Relaxed crystal structures

Ag3InGeO5 (P4/nmm), relaxed in r2SCAN:
{"group": "P4/nmm", "origin": 2, "cell": {"a": 5.535, "c": 8.907}, "sites": [["Ag", "2c", 0.25, 0.25, 0.2509], ["Ag", "4d", 0, 0, 0], ["In", "2b", 0.75, 0.25, 0.5], ["Ge", "2c", 0.25, 0.25, 0.685], ["O", "2c", 0.25, 0.25, 0.894], ["O", "8j", 0.0194, 0.0194, 0.6455]]}

Ag3InGeO5 (Pna21), relaxed in r2SCAN:
{"group": "Pna2_1", "cell": {"a": 6.294, "b": 17.59, "c": 5.425}, "sites": [["Ag", "4a", 0.2232, -0.0191, 0], ["In", "4a", 0.1377, 0.2006, 0.021], ["Ag", "4a", 0.1436, 0.421, -0.0314], ["Ge", "4a", 0.2285, 0.6032, 0.0081], ["Ag", "4a", 0.2334, 0.816, 0.0287], ["O", "4a", 0.136, 0.0208, 0.4244], ["O", "4a", 0.1342, 0.1856, 0.4022], ["O", "4a", 0.0226, 0.3947, 0.3713], ["O", "4a", 0.2142, 0.6124, 0.3342], ["O", "4a", 0.1798, 0.7942, 0.4492]]}

Ag3InGeO5 (C2/m), relaxed in r2SCAN:
{"group": "C2/m", "cell": {"a": 5.644, "b": 15.321, "c": 6.575, "beta": 108.24}, "sites": [["Ag", "2a", 0, 0, 0], ["In", "4g", 0, 0.1971, 0], ["Ge", "4g", 0, 0.4032, 0], ["Ag", "2d", 0.5, 0, 0.5], ["Ag", "4h", 0.5, 0.1929, 0.5], ["Ag", "4h", 0.5, 0.3994, 0.5], ["O", "4i", 0.447, 0, 0.1659], ["O", "8j", 0.4031, 0.1892, 0.1654], ["O", "8j", 0.335, 0.3902, 0.1717]]}

Ag3InGeO5 (P-1), relaxed in r2SCAN:
{"group": "P-1", "cell": {"a": 6.218, "b": 6.579, "c": 8.59, "alpha": 72.62, "beta": 111.42, "gamma": 123.11}, "sites": [["In", "1d", 0.5, 0, 0], ["In", "1e", 0.5, 0.5, 0], ["Ge", "2i", 1.0886, 0.4522, 0.2276], ["O", "2i", 0.4115, 0.1505, 0.1387], ["O", "2i", 0.3873, 0.6319, 0.1578], ["O", "2i", 0.895, 0.1483, 0.1808], ["O", "2i", 0.9, 0.6003, 0.1572], ["O", "2i", 1.1888, 0.4351, 0.45], ["Ag", "2i", 0.1172, 0.9202, 0.3007], ["Ag", "2i", 0.7031, 0.8637, 0.408], ["Ag", "2i", 0.6412, 0.2948, 0.3848]]}

Ag3InGeO5 (P2/c), relaxed in r2SCAN:
{"group": "P2/c", "cell": {"a": 6.574, "b": 15.564, "c": 5.537, "beta": 107.59}, "sites": [["Ge", "2e", 0, 0.0476, 0.25], ["Ag", "2e", 0, 0.1438, 0.75], ["Ge", "2e", 0, 0.24, 0.25], ["In", "2e", 0, 0.3406, 0.75], ["In", "2e", 0, 0.4444, 0.25], ["Ag", "2f", 0.5, 0.0438, 0.75], ["Ag", "2f", 0.5, 0.1439, 0.25], ["Ag", "2f", 0.5, 0.2428, 0.75], ["Ag", "2f", 0.5, 0.335, 0.25], ["Ag", "2f", 0.5, 0.4478, 0.75], ["O", "4g", 0.1694, 0.0286, 0.5991], ["O", "4g", 0.1677, 0.1444, 0.2048], ["O", "4g", 0.1703, 0.2526, 0.5869], ["O", "4g", 0.1671, 0.333, 0.1529], ["O", "4g", 0.17, 0.4492, 0.6484]]}

Ag3InGeO5 (P-1), relaxed in r2SCAN:
{"group": "P-1", "cell": {"a": 5.655, "b": 8.154, "c": 6.499, "alpha": 74.65, "beta": 83.98, "gamma": 69.73}, "sites": [["Ag", "1a", 0, 0, 0], ["In", "2i", 0.8036, 0.3932, 0.0017], ["Ge", "2i", 0.4035, 0.1947, 0.0003], ["O", "2i", 0.3784, 0.9673, 0.161], ["O", "2i", 0.1501, 0.3441, 0.1652], ["O", "2i", 0.5265, 0.5882, 0.1651], ["O", "2i", 0.6601, 0.1839, 0.1742], ["O", "2i", 0.8783, 0.7429, 0.1724], ["Ag", "1h", 0.5, 0.5, 0.5], ["Ag", "2i", 0.3266, 0.9002, 0.4938], ["Ag", "2i", 0.1301, 0.2979, 0.4991]]}

Ag3InGeO5 (Cmcm), relaxed in r2SCAN:
{"group": "Cmcm", "cell": {"a": 15.307, "b": 5.659, "c": 12.551}, "sites": [["Ag", "4a", 0, 0, 0], ["In", "8e", 0.1969, 0, 0], ["Ge", "8e", 0.403, 0, 0], ["O", "8f", 0, 0.3834, 0.0817], ["O", "16h", 0.1893, 0.342, 0.0825], ["O", "16h", 0.3903, 0.2727, 0.0854], ["Ag", "4c", 0, 0.343, 0.25], ["Ag", "8g", 0.1951, 0.3368, 0.25], ["Ag", "8g", 0.398, 0.2873, 0.25]]}

Ag3InGeO5 (P-1), relaxed in r2SCAN:
{"group": "P-1", "cell": {"a": 5.507, "b": 6.215, "c": 8.25, "alpha": 79.9, "beta": 78.82, "gamma": 91.86}, "sites": [["In", "2i", 0.2373, 0.1499, 0.0033], ["Ge", "2i", 0.6884, 0.3151, 0.2142], ["O", "2i", 0.5446, 0.1028, 0.136], ["O", "2i", 0.0254, 0.8594, 0.161], ["O", "2i", 0.0115, 0.3219, 0.1723], ["O", "2i", 0.5698, 0.5705, 0.1612], ["O", "2i", 0.5941, 0.2558, 0.4364], ["Ag", "2i", 0.1713, 0.5263, 0.335], ["Ag", "2i", 0.2073, -0.0418, 0.3865], ["Ag", "2i", 0.7357, 0.7736, 0.3811]]}

NaAg5In2Ge2O10 (C2/m), relaxed in r2SCAN:
{"group": "C2/m", "cell": {"a": 5.525, "b": 15.353, "c": 6.551, "beta": 108.1}, "sites": [["Na", "2a", 0, 0, 0], ["In", "4g", 0, 0.197, 0], ["Ge", "4g", 0, 0.4049, 0], ["Ag", "2d", 0.5, 0, 0.5], ["Ag", "4h", 0.5, 0.1927, 0.5], ["Ag", "4h", 0.5, 0.3999, 0.5], ["O", "4i", 0.434, 0, 0.1639], ["O", "8j", 0.4077, 0.1889, 0.1662], ["O", "8j", 0.3445, 0.395, 0.1677]]}

Ag3InGeO5 (Cm), relaxed in r2SCAN:
{"group": "Cm", "cell": {"a": 5.617, "b": 15.279, "c": 6.588, "beta": 108.67}, "sites": [["Ag", "2a", 0.98, 0, 0], ["Ag", "2a", 0.4402, 0, 0.3678], ["Ag", "4b", 0.0162, 0.193, 0.0245], ["Ag", "4b", 0.5106, 0.1018, 0.0092], ["In", "4b", 0.0134, 0.3042, 0.5256], ["Ge", "4b", 0.0108, 0.0965, 0.519], ["O", "2a", 0.0392, 0, 0.3396], ["O", "2a", 0.9339, 0, 0.6696], ["O", "4b", 0.1093, 0.1902, 0.358], ["O", "4b", 0.1774, 0.3841, 0.3417], ["O", "4b", 0.3531, 0.1007, 0.6787], ["O", "4b", 0.4228, 0.3112, 0.6901]]}

Ag3InGeO5 (Amm2), relaxed in r2SCAN:
{"group": "Amm2", "cell": {"a": 12.545, "b": 15.273, "c": 5.634}, "sites": [["Ag", "4c", 0.3269, 0, 0.01], ["In", "8f", 0.2468, 0.1958, -0.0036], ["Ge", "8f", 0.2451, 0.4034, -0.0057], ["O", "4c", 0.332, 0, 0.3961], ["O", "4c", 0.1691, 0, 0.6274], ["O", "8f", 0.3311, 0.1894, 0.3352], ["O", "8f", 0.1653, 0.1898, 0.6486], ["O", "8f", 0.3343, 0.386, 0.2623], ["O", "8f", 0.1663, 0.3969, 0.7133], ["Ag", "2b", 0.5, 0, 0.3479], ["Ag", "4e", 0.5, 0.1947, 0.3253], ["Ag", "4e", 0.5, 0.3926, 0.2809], ["Ag", "2a", 0, 0, 0.6658], ["Ag", "4d", 0, 0.1951, 0.6509], ["Ag", "4d", 0, 0.4029, 0.6997]]}

Ag3InGeO5 (Cm), relaxed in r2SCAN:
{"group": "Cm", "cell": {"a": 5.416, "b": 9.378, "c": 31.882, "beta": 96.54}, "sites": [["Ag", "2a", 0.02, 0, 0.031], ["Ge", "4b", -0.002, 0.3334, 0.0004], ["O", "2a", 0.4393, 0, 0.0354], ["O", "4b", 0.313, 0.2929, 0.0348], ["O", "2a", 0.5881, 0, 0.9695], ["O", "4b", 0.6709, 0.3064, 0.9696], ["Ag", "2a", 0.4179, 0, 0.1015], ["Ag", "4b", 0.3907, 0.3205, 0.1009], ["Ag", "2a", 0.8164, 0, 0.228], ["Ge", "4b", 0.7939, 0.3335, 0.1972], ["O", "2a", 0.2358, 0, 0.2323], ["O", "4b", 0.1094, 0.293, 0.2317], ["O", "2a", 0.3819, 0, 0.1662], ["O", "4b", 0.4663, 0.3069, 0.1666], ["Ag", "2a", 0.215, 0, 0.2984], ["Ag", "4b", 0.1871, 0.3202, 0.2978], ["Ag", "2a", 0.6113, 0, 0.4249], ["Ge", "4b", 0.5903, 0.3334, 0.3942], ["O", "2a", 0.0299, 0, 0.4288], ["O", "4b", 0.9061, 0.2922, 0.4288], ["O", "2a", 0.1796, 0, 0.3631], ["O", "4b", 0.263, 0.3065, 0.3635], ["Ag", "2a", 0.0146, 0, 0.4949], ["Ag", "4b", -0.0196, 0.3219, 0.4949], ["In", "2a", 0.3941, 0, 0.5973], ["In", "4b", 0.3942, 0.3333, 0.5973], ["O", "2a", 0.7517, 0, 0.6335], ["O", "4b", 0.7517, 0.3333, 0.6335], ["O", "2a", 0.0358, 0, 0.5607], ["O", "4b", 0.0366, 0.3336, 0.5607], ["Ag", "2a", 0.7964, 0, 0.6996], ["Ag", "4b", 0.7964, 0.3333, 0.6996], ["In", "2a", 0.1987, 0, 0.8019], ["In", "4b", 0.1986, 0.3333, 0.8019], ["O", "2a", 0.5572, 0, 0.8381], ["O", "4b", 0.5556, 0.3338, 0.8381], ["O", "2a", 0.8408, 0, 0.7653], ["O", "4b", 0.8409, 0.3333, 0.7654], ["Ag", "2a", 0.5932, 0, 0.9042], ["Ag", "4b", 0.6036, 0.3301, 0.9042]]}

Ag3InGeO5 (P21/m), relaxed in r2SCAN:
{"group": "P2_1/m", "cell": {"a": 5.608, "b": 15.267, "c": 6.593, "beta": 108.87}, "sites": [["Ag", "2e", 0.1724, 0.25, 0.8311], ["Ge", "4f", 0.7419, 0.3465, 0.9842], ["In", "4f", 0.2493, 0.4457, -0.0004], ["O", "2e", 0.7681, 0.25, 0.8026], ["O", "2e", 0.6624, 0.25, 0.1323], ["O", "4f", 0.8432, 0.4429, 0.8265], ["O", "4f", 0.4079, 0.3679, 0.8062], ["O", "4f", 0.0854, 0.3486, 0.1424], ["O", "4f", 0.6582, 0.4365, 0.1587], ["Ag", "2e", 0.7091, 0.25, 0.463], ["Ag", "4f", 0.7521, 0.4432, 0.493], ["Ag", "4f", 0.2408, 0.3518, 0.474]]}

Ag3InGeO5 (P-1), relaxed in r2SCAN:
{"group": "P-1", "cell": {"a": 5.61, "b": 15.358, "c": 6.591, "alpha": 89.72, "beta": 109.44, "gamma": 90.22}, "sites": [["In", "1a", 0, 0, 0], ["In", "1e", 0.5, 0.5, 0], ["In", "2i", -0.0051, 0.3906, -0.0082], ["Ge", "2i", 0.4889, 0.2924, 0.9821], ["Ge", "2i", 0.4902, 0.1005, 0.9877], ["Ag", "2i", 0.915, 0.195, 0.8276], ["Ag", "2i", 0.4555, 0.1957, 0.4627], ["Ag", "2i", 0.497, 0.3891, 0.49], ["Ag", "2i", 0.9874, 0.297, 0.4711], ["Ag", "2i", 0.9888, 0.0978, 0.4683], ["Ag", "1f", 0.5, 0, 0.5], ["Ag", "1g", 0, 0.5, 0.5], ["O", "2i", 0.5113, 0.1962, 0.7997], ["O", "2i", 0.4136, 0.1961, 0.1345], ["O", "2i", 0.1553, 0.3114, 0.8061], ["O", "2i", 0.1583, 0.0812, 0.8084], ["O", "2i", 0.8313, 0.2946, 0.1375], ["O", "2i", 0.8351, 0.1027, 0.1294], ["O", "2i", 0.5863, 0.3905, 0.8213], ["O", "2i", 0.4068, 0.384, 0.1574], ["O", "2i", 0.4166, 0.007, 0.1651], ["O", "2i", 0.9017, 0.4967, 0.1668]]}

Ag3InGeO5 (P-1), relaxed in r2SCAN:
{"group": "P-1", "cell": {"a": 5.672, "b": 8.078, "c": 12.871, "alpha": 80.69, "beta": 86.65, "gamma": 76.56}, "sites": [["Ag", "1a", 0, 0, 0], ["Ag", "1b", 0, 0, 0.5], ["Ag", "2i", 0.1618, 0.3337, 0.4625], ["Ag", "2i", 0.1958, 0.3174, 0.9664], ["Ag", "2i", 0.3443, 0.6765, 0.5229], ["Ag", "2i", 0.4883, 0.9679, 0.8975], ["Ag", "2i", 0.4955, 0.0231, 0.3886], ["In", "2i", 0.0635, 0.8082, 0.2666], ["In", "2i", 0.0666, 0.7694, 0.7775], ["Ge", "2i", 0.3565, 0.4032, 0.1939], ["Ge", "2i", 0.3689, 0.3625, 0.7086], ["O", "2i", 0.1038, 0.41, 0.1149], ["O", "2i", 0.1106, 0.9756, 0.6548], ["O", "2i", 0.1177, 0.013, 0.1489], ["O", "2i", 0.1131, 0.359, 0.6248], ["O", "2i", 0.2421, 0.2766, 0.3049], ["O", "2i", 0.2452, 0.2341, 0.8144], ["O", "2i", 0.3185, 0.5921, 0.6863], ["O", "2i", 0.3581, 0.6201, 0.2007], ["O", "2i", 0.3897, 0.7669, 0.3605], ["O", "2i", 0.3894, 0.7183, 0.8649]]}

Ag3InGeO5 (P21/m), relaxed in r2SCAN+rVV10:
{"group": "P2_1/m", "cell": {"a": 5.578, "b": 15.175, "c": 6.585, "beta": 109.14}, "sites": [["Ag", "2e", 0.1693, 0.25, 0.8251], ["Ge", "4f", 0.7402, 0.3464, 0.9803], ["In", "4f", 0.2492, 0.4454, -0.0007], ["O", "2e", 0.7637, 0.25, 0.7971], ["O", "2e", 0.6576, 0.25, 0.1272], ["O", "4f", 0.8417, 0.4435, 0.8245], ["O", "4f", 0.4049, 0.3689, 0.802], ["O", "4f", 0.0858, 0.347, 0.1389], ["O", "4f", 0.6596, 0.436, 0.1576], ["Ag", "2e", 0.7048, 0.25, 0.4576], ["Ag", "4f", 0.7522, 0.4436, 0.4916], ["Ag", "4f", 0.2386, 0.3519, 0.4703]]}

Ag3InGeO5 (P-1), relaxed in r2SCAN+rVV10:
{"group": "P-1", "cell": {"a": 5.642, "b": 8.024, "c": 12.795, "alpha": 80.2, "beta": 86.27, "gamma": 76.67}, "sites": [["Ag", "1a", 0, 0, 0], ["Ag", "1b", 0, 0, 0.5], ["Ag", "2i", 0.1614, 0.3355, 0.4617], ["Ag", "2i", 0.1997, 0.3181, 0.9658], ["Ag", "2i", 0.3445, 0.676, 0.5238], ["Ag", "2i", 0.4833, 0.9619, 0.8994], ["Ag", "2i", 0.4945, 0.0268, 0.3886], ["In", "2i", 0.0666, 0.8124, 0.266], ["In", "2i", 0.0637, 0.7642, 0.7796], ["Ge", "2i", 0.3613, 0.4097, 0.1916], ["Ge", "2i", 0.3669, 0.3583, 0.7094], ["O", "2i", 0.1069, 0.4185, 0.1127], ["O", "2i", 0.1104, 0.972, 0.6554], ["O", "2i", 0.1228, 0.0187, 0.1472], ["O", "2i", 0.1097, 0.3592, 0.6249], ["O", "2i", 0.2444, 0.2806, 0.3032], ["O", "2i", 0.2415, 0.2271, 0.8153], ["O", "2i", 0.3204, 0.5893, 0.6883], ["O", "2i", 0.3626, 0.6283, 0.1978], ["O", "2i", 0.3909, 0.7698, 0.3609], ["O", "2i", 0.3842, 0.7101, 0.8694]]}
